Relaxed structures from a DFT study of OH adsorbed on Si-terminated tetragonal MoSi2(112) precovered with 7.3 O per nm²

They can include metastable forms and reference structures, such as a clean host or a free molecule. Learned potentials proposed many of the starting structures, and made any amorphous part.

A slab (HMo24O10Si60), relaxed in rev-vdW-DF2 with the first 48 atoms held:
95
Lattice="12.8556 0 0 -3.222 9.6417 0 0 0 25" pbc="T T F"
Si 3.178 3.18 6
Si 9.606 3.18 6
Si -0.039 6.394 6
Si 6.389 6.394 6
Si 3.172 9.608 6
Si 9.6 9.608 6
Si 5.609 2.397 6.673
Si 12.036 2.397 6.673
Si 2.392 5.611 6.673
Si 8.82 5.611 6.673
Si -0.825 8.825 6.673
Si 5.603 8.825 6.673
Mo 1.581 1.583 7.321
Mo 8.009 1.583 7.321
Mo 4.793 4.797 7.321
Mo 11.22 4.797 7.321
Mo 1.576 8.011 7.321
Mo 8.004 8.011 7.321
Si 3.982 0.769 7.968
Si 10.41 0.769 7.968
Si 0.765 3.983 7.968
Si 7.193 3.983 7.968
Si 3.977 7.197 7.968
Si 10.404 7.197 7.968
Si 3.196 3.199 8.641
Si 9.624 3.199 8.641
Si -0.02 6.413 8.641
Si 6.407 6.413 8.641
Si 3.191 9.627 8.641
Si 9.619 9.627 8.641
Mo 5.597 2.385 9.289
Mo 12.024 2.385 9.289
Mo 2.38 5.599 9.289
Mo 8.808 5.599 9.289
Mo -0.836 8.813 9.289
Mo 5.591 8.813 9.289
Si 1.57 1.571 9.937
Si 7.997 1.571 9.937
Si 4.781 4.785 9.937
Si 11.209 4.785 9.937
Si 1.564 7.999 9.937
Si 7.992 7.999 9.937
Si 4 0.787 10.609
Si 10.428 0.787 10.609
Si 0.784 4.001 10.609
Si 7.212 4.001 10.609
Si 3.995 7.215 10.609
Si 10.423 7.215 10.609
Mo -0.022 6.386 11.206
Mo 3.165 9.61 11.215
Mo 3.201 3.204 11.299
Mo 9.63 3.179 11.303
Mo 6.395 6.432 11.257
Mo 9.606 9.641 11.284
Si 12.044 2.385 11.893
Si 2.388 5.597 11.863
Si -0.784 8.745 11.944
Si 5.543 8.813 11.908
Si 8.786 5.611 11.964
Si 5.588 2.348 12.056
Si 1.621 1.59 12.54
Si 4.838 4.896 12.538
Si 8.019 1.632 12.594
Si -1.552 4.852 12.584
Si 8.041 8.025 12.576
Si 1.63 8.076 12.562
Mo 10.433 7.183 13.102
Mo 3.96 0.76 13.198
Mo 10.393 0.754 13.195
Mo 0.862 3.954 13.183
Mo 7.184 4.03 13.17
Mo 3.956 7.26 13.225
Si 9.814 3.066 13.845
Si -3.047 9.458 13.793
Si 3.062 3.01 14.035
Si 2.098 5.881 14.277
Si -0.776 2.575 14.42
Si 6.773 6.09 14.421
Si 5.563 8.971 14.442
Si -0.694 8.805 14.529
Si 5.619 2.76 14.655
O 3.892 9.014 14.691
O 12.076 0.851 14.779
O 8.952 4.141 14.812
O 5.599 7.244 14.8
O 0.533 5.719 14.975
Si 9.467 5.799 14.974
Si -0.954 6.535 14.995
Si 5.604 0.179 15.101
O 4.2 3.56 15.165
O 7.999 6.411 15.517
O 6.137 1.631 15.775
O 10.778 5.84 16.058
O 1.848 8.86 16.344
H 2.351 8.913 17.175

A slab (HMo24O10Si60), relaxed in rev-vdW-DF2 with the first 48 atoms held:
95
Lattice="12.8556 0 0 -3.222 9.6417 0 0 0 25" pbc="T T F"
Si 3.178 3.18 6
Si 9.606 3.18 6
Si -0.039 6.394 6
Si 6.389 6.394 6
Si 3.172 9.608 6
Si 9.6 9.608 6
Si 5.609 2.397 6.673
Si 12.036 2.397 6.673
Si 2.392 5.611 6.673
Si 8.82 5.611 6.673
Si -0.825 8.825 6.673
Si 5.603 8.825 6.673
Mo 1.581 1.583 7.321
Mo 8.009 1.583 7.321
Mo 4.793 4.797 7.321
Mo 11.22 4.797 7.321
Mo 1.576 8.011 7.321
Mo 8.004 8.011 7.321
Si 3.982 0.769 7.968
Si 10.41 0.769 7.968
Si 0.765 3.983 7.968
Si 7.193 3.983 7.968
Si 3.977 7.197 7.968
Si 10.404 7.197 7.968
Si 3.196 3.199 8.641
Si 9.624 3.199 8.641
Si -0.02 6.413 8.641
Si 6.407 6.413 8.641
Si 3.191 9.627 8.641
Si 9.619 9.627 8.641
Mo 5.597 2.385 9.289
Mo 12.024 2.385 9.289
Mo 2.38 5.599 9.289
Mo 8.808 5.599 9.289
Mo -0.836 8.813 9.289
Mo 5.591 8.813 9.289
Si 1.57 1.571 9.937
Si 7.997 1.571 9.937
Si 4.781 4.785 9.937
Si 11.209 4.785 9.937
Si 1.564 7.999 9.937
Si 7.992 7.999 9.937
Si 4 0.787 10.609
Si 10.428 0.787 10.609
Si 0.784 4.001 10.609
Si 7.212 4.001 10.609
Si 3.995 7.215 10.609
Si 10.423 7.215 10.609
Mo -0.022 6.373 11.237
Mo 3.168 9.617 11.21
Mo 3.206 3.195 11.269
Mo 9.625 3.192 11.289
Mo 6.384 6.428 11.251
Mo 9.596 9.622 11.284
Si 12.046 2.351 11.861
Si 2.394 5.579 11.873
Si -0.775 8.735 11.892
Si 5.532 8.8 11.937
Si 5.573 2.374 12.039
Si 8.778 5.625 11.966
Si 1.623 1.603 12.477
Si 4.807 4.904 12.538
Si 7.998 7.991 12.481
Si 7.981 1.635 12.577
Si -1.545 4.846 12.642
Si 1.617 8.094 12.584
Mo 10.426 7.242 13.143
Mo 3.973 0.77 13.174
Mo 10.416 0.781 13.248
Mo 0.86 3.902 13.175
Mo 7.166 4.051 13.177
Mo 3.914 7.259 13.215
Si 9.66 3.079 13.773
Si 3.007 2.943 14.085
Si 9.296 9.296 14.053
Si -0.813 2.566 14.303
Si 1.895 5.951 14.299
Si -1.034 9.235 14.368
Si 6.698 6.066 14.47
Si 5.545 8.979 14.467
Si 5.572 2.752 14.635
O 3.868 9.021 14.702
O 8.919 4.175 14.803
O 5.56 7.247 14.816
Si -1.056 6.42 14.946
Si 9.383 5.852 14.994
Si 5.573 0.183 15.089
O 4.168 3.578 15.145
O 0.833 0.255 15.155
O 0.53 6.277 15.309
O 7.915 6.398 15.574
O 6.107 1.638 15.761
O 10.723 5.781 16.059
O 1.755 8.888 16.316
H 2.274 8.86 17.139

A slab (HMo24O10Si60), relaxed in rev-vdW-DF2 with the first 48 atoms held:
95
Lattice="12.8556 0 0 -3.222 9.6417 0 0 0 25" pbc="T T F"
Si 3.178 3.18 6
Si 9.606 3.18 6
Si -0.039 6.394 6
Si 6.389 6.394 6
Si 3.172 9.608 6
Si 9.6 9.608 6
Si 5.609 2.397 6.673
Si 12.036 2.397 6.673
Si 2.392 5.611 6.673
Si 8.82 5.611 6.673
Si -0.825 8.825 6.673
Si 5.603 8.825 6.673
Mo 1.581 1.583 7.321
Mo 8.009 1.583 7.321
Mo 4.793 4.797 7.321
Mo 11.22 4.797 7.321
Mo 1.576 8.011 7.321
Mo 8.004 8.011 7.321
Si 3.982 0.769 7.968
Si 10.41 0.769 7.968
Si 0.765 3.983 7.968
Si 7.193 3.983 7.968
Si 3.977 7.197 7.968
Si 10.404 7.197 7.968
Si 3.196 3.199 8.641
Si 9.624 3.199 8.641
Si -0.02 6.413 8.641
Si 6.407 6.413 8.641
Si 3.191 9.627 8.641
Si 9.619 9.627 8.641
Mo 5.597 2.385 9.289
Mo 12.024 2.385 9.289
Mo 2.38 5.599 9.289
Mo 8.808 5.599 9.289
Mo -0.836 8.813 9.289
Mo 5.591 8.813 9.289
Si 1.57 1.571 9.937
Si 7.997 1.571 9.937
Si 4.781 4.785 9.937
Si 11.209 4.785 9.937
Si 1.564 7.999 9.937
Si 7.992 7.999 9.937
Si 4 0.787 10.609
Si 10.428 0.787 10.609
Si 0.784 4.001 10.609
Si 7.212 4.001 10.609
Si 3.995 7.215 10.609
Si 10.423 7.215 10.609
Mo -0.016 6.375 11.236
Mo 6.379 6.425 11.231
Mo 3.172 9.616 11.209
Mo 3.21 3.2 11.266
Mo 9.625 3.181 11.278
Mo 9.595 9.634 11.267
Si 12.053 2.364 11.847
Si 2.399 5.575 11.879
Si 5.548 8.804 11.931
Si 5.584 2.371 12.05
Si 8.776 5.618 11.963
Si -0.806 8.75 12.032
Si 1.639 1.586 12.485
Si 4.824 4.903 12.532
Si 8.012 7.995 12.482
Si 8.007 1.639 12.592
Si 1.626 8.106 12.567
Si -1.547 4.858 12.684
Mo 10.386 7.196 13.069
Mo 3.988 0.775 13.186
Mo 10.439 0.778 13.246
Mo 0.863 3.907 13.177
Mo 7.18 4.049 13.178
Mo 3.935 7.263 13.211
Si 9.717 3.113 13.775
Si 9.408 9.298 13.999
Si 3 2.935 14.103
Si -0.788 2.502 14.283
Si 1.911 5.987 14.281
Si 6.731 6.048 14.498
Si 5.582 8.974 14.469
Si 5.578 2.745 14.627
O 3.904 9.023 14.694
Si -0.839 9.175 14.689
O 8.976 4.192 14.823
O 5.583 7.236 14.799
Si 9.448 5.891 14.987
Si 5.606 0.176 15.095
O 0.896 0.283 15.105
O 4.179 3.577 15.141
Si -1.044 6.816 15.077
O 0.505 6.207 15.192
O 7.953 6.41 15.563
O 6.124 1.64 15.755
O 10.716 6.022 16.104
O 1.842 8.868 16.34
H 2.383 8.856 17.149

A slab (HMo24O10Si60), relaxed in rev-vdW-DF2 with the first 48 atoms held:
95
Lattice="12.8556 0 0 -3.222 9.6417 0 0 0 25" pbc="T T F"
Si 3.178 3.18 6
Si 9.606 3.18 6
Si -0.039 6.394 6
Si 6.389 6.394 6
Si 3.172 9.608 6
Si 9.6 9.608 6
Si 5.609 2.397 6.673
Si 12.036 2.397 6.673
Si 2.392 5.611 6.673
Si 8.82 5.611 6.673
Si -0.825 8.825 6.673
Si 5.603 8.825 6.673
Mo 1.581 1.583 7.321
Mo 8.009 1.583 7.321
Mo 4.793 4.797 7.321
Mo 11.22 4.797 7.321
Mo 1.576 8.011 7.321
Mo 8.004 8.011 7.321
Si 3.982 0.769 7.968
Si 10.41 0.769 7.968
Si 0.765 3.983 7.968
Si 7.193 3.983 7.968
Si 3.977 7.197 7.968
Si 10.404 7.197 7.968
Si 3.196 3.199 8.641
Si 9.624 3.199 8.641
Si -0.02 6.413 8.641
Si 6.407 6.413 8.641
Si 3.191 9.627 8.641
Si 9.619 9.627 8.641
Mo 5.597 2.385 9.289
Mo 12.024 2.385 9.289
Mo 2.38 5.599 9.289
Mo 8.808 5.599 9.289
Mo -0.836 8.813 9.289
Mo 5.591 8.813 9.289
Si 1.57 1.571 9.937
Si 7.997 1.571 9.937
Si 4.781 4.785 9.937
Si 11.209 4.785 9.937
Si 1.564 7.999 9.937
Si 7.992 7.999 9.937
Si 4 0.787 10.609
Si 10.428 0.787 10.609
Si 0.784 4.001 10.609
Si 7.212 4.001 10.609
Si 3.995 7.215 10.609
Si 10.423 7.215 10.609
Mo 6.416 6.378 11.214
Mo 9.605 9.624 11.241
Mo 3.198 3.197 11.299
Mo 9.633 3.197 11.294
Mo -0.039 6.439 11.28
Mo 3.166 9.62 11.285
Si 5.59 2.378 11.892
Si 8.813 5.569 11.866
Si 5.68 8.723 11.913
Si -0.896 8.811 11.921
Si 12.02 2.402 12.009
Si 2.372 5.637 11.963
Si -1.62 4.905 12.542
Si 8.047 8.06 12.535
Si 1.574 1.642 12.584
Si 7.999 1.562 12.571
Si 4.888 4.885 12.592
Si 1.602 8.03 12.584
Mo 10.436 0.772 13.133
Mo 4.016 7.23 13.13
Mo 3.925 0.777 13.207
Mo 7.274 3.89 13.185
Mo 0.764 4.06 13.162
Mo 10.338 7.238 13.223
Si 3.34 3.091 13.807
Si 3.27 9.48 13.853
Si 9.463 2.948 14.074
Si 8.331 5.913 14.291
Si 0.363 6.146 14.341
Si 5.637 2.556 14.423
Si -0.861 8.91 14.43
Si 5.488 9.28 14.395
Si 12.272 0.41 14.61
Si -0.793 2.935 14.678
O 5.514 0.857 14.834
O 2.526 4.173 14.797
O -0.856 7.21 14.821
O -2.56 8.937 14.8
Si 3.023 5.838 14.974
Si 5.389 6.696 15.143
O 10.596 3.578 15.194
O 6.988 6.251 15.295
O 1.546 6.434 15.493
O -0.245 1.653 15.663
O 5.587 8.321 15.993
O 4.295 5.851 16.102
H 6.392 8.453 16.534

A slab (Mo24O9Si60), relaxed in rev-vdW-DF2 with the first 48 atoms held:
93
Lattice="12.8556 0 0 -3.222 9.6417 0 0 0 25" pbc="T T F"
Si 3.178 3.18 6
Si 9.606 3.18 6
Si -0.039 6.394 6
Si 6.389 6.394 6
Si 3.172 9.608 6
Si 9.6 9.608 6
Si 5.609 2.397 6.673
Si 12.036 2.397 6.673
Si 2.392 5.611 6.673
Si 8.82 5.611 6.673
Si -0.825 8.825 6.673
Si 5.603 8.825 6.673
Mo 1.581 1.583 7.321
Mo 8.009 1.583 7.321
Mo 4.793 4.797 7.321
Mo 11.22 4.797 7.321
Mo 1.576 8.011 7.321
Mo 8.004 8.011 7.321
Si 3.982 0.769 7.968
Si 10.41 0.769 7.968
Si 0.765 3.983 7.968
Si 7.193 3.983 7.968
Si 3.977 7.197 7.968
Si 10.404 7.197 7.968
Si 3.196 3.199 8.641
Si 9.624 3.199 8.641
Si -0.02 6.413 8.641
Si 6.407 6.413 8.641
Si 3.191 9.627 8.641
Si 9.619 9.627 8.641
Mo 5.597 2.385 9.289
Mo 12.024 2.385 9.289
Mo 2.38 5.599 9.289
Mo 8.808 5.599 9.289
Mo -0.836 8.813 9.289
Mo 5.591 8.813 9.289
Si 1.57 1.571 9.937
Si 7.997 1.571 9.937
Si 4.781 4.785 9.937
Si 11.209 4.785 9.937
Si 1.564 7.999 9.937
Si 7.992 7.999 9.937
Si 4 0.787 10.609
Si 10.428 0.787 10.609
Si 0.784 4.001 10.609
Si 7.212 4.001 10.609
Si 3.995 7.215 10.609
Si 10.423 7.215 10.609
Mo 6.416 6.377 11.211
Mo 9.604 9.62 11.236
Mo 3.198 3.19 11.3
Mo 9.638 3.2 11.285
Mo -0.041 6.436 11.266
Mo 3.168 9.634 11.286
Si 5.6 2.377 11.893
Si 8.814 5.57 11.87
Si -0.889 8.812 11.922
Si 12.017 2.386 12.047
Si 2.366 5.631 11.95
Si 5.654 8.727 12.01
Si 8.036 1.564 12.544
Si -1.61 4.906 12.537
Si 8.05 8.062 12.526
Si 1.589 1.646 12.588
Si 4.897 4.883 12.612
Si 1.612 8.04 12.586
Mo 10.415 0.758 13.138
Mo 3.981 7.197 13.073
Mo 3.943 0.776 13.203
Mo 7.288 3.892 13.183
Mo 0.771 4.061 13.173
Mo 10.35 7.242 13.224
Si 3.372 3.106 13.819
Si 3.418 9.459 13.875
Si 9.468 2.929 14.081
Si 8.37 5.917 14.289
Si 5.665 2.524 14.411
Si 0.381 6.145 14.368
Si -0.853 8.923 14.438
Si 12.239 0.398 14.652
Si -0.768 2.954 14.709
Si 5.598 9.137 14.71
O 5.559 0.818 14.783
O 2.579 4.196 14.818
O -0.843 7.218 14.815
O -2.554 8.954 14.791
Si 3.062 5.874 14.983
Si 5.433 6.806 15.096
O 10.605 3.574 15.19
O 6.987 6.199 15.23
O 1.569 6.446 15.503
O -0.25 1.656 15.676
O 4.323 6.008 16.107
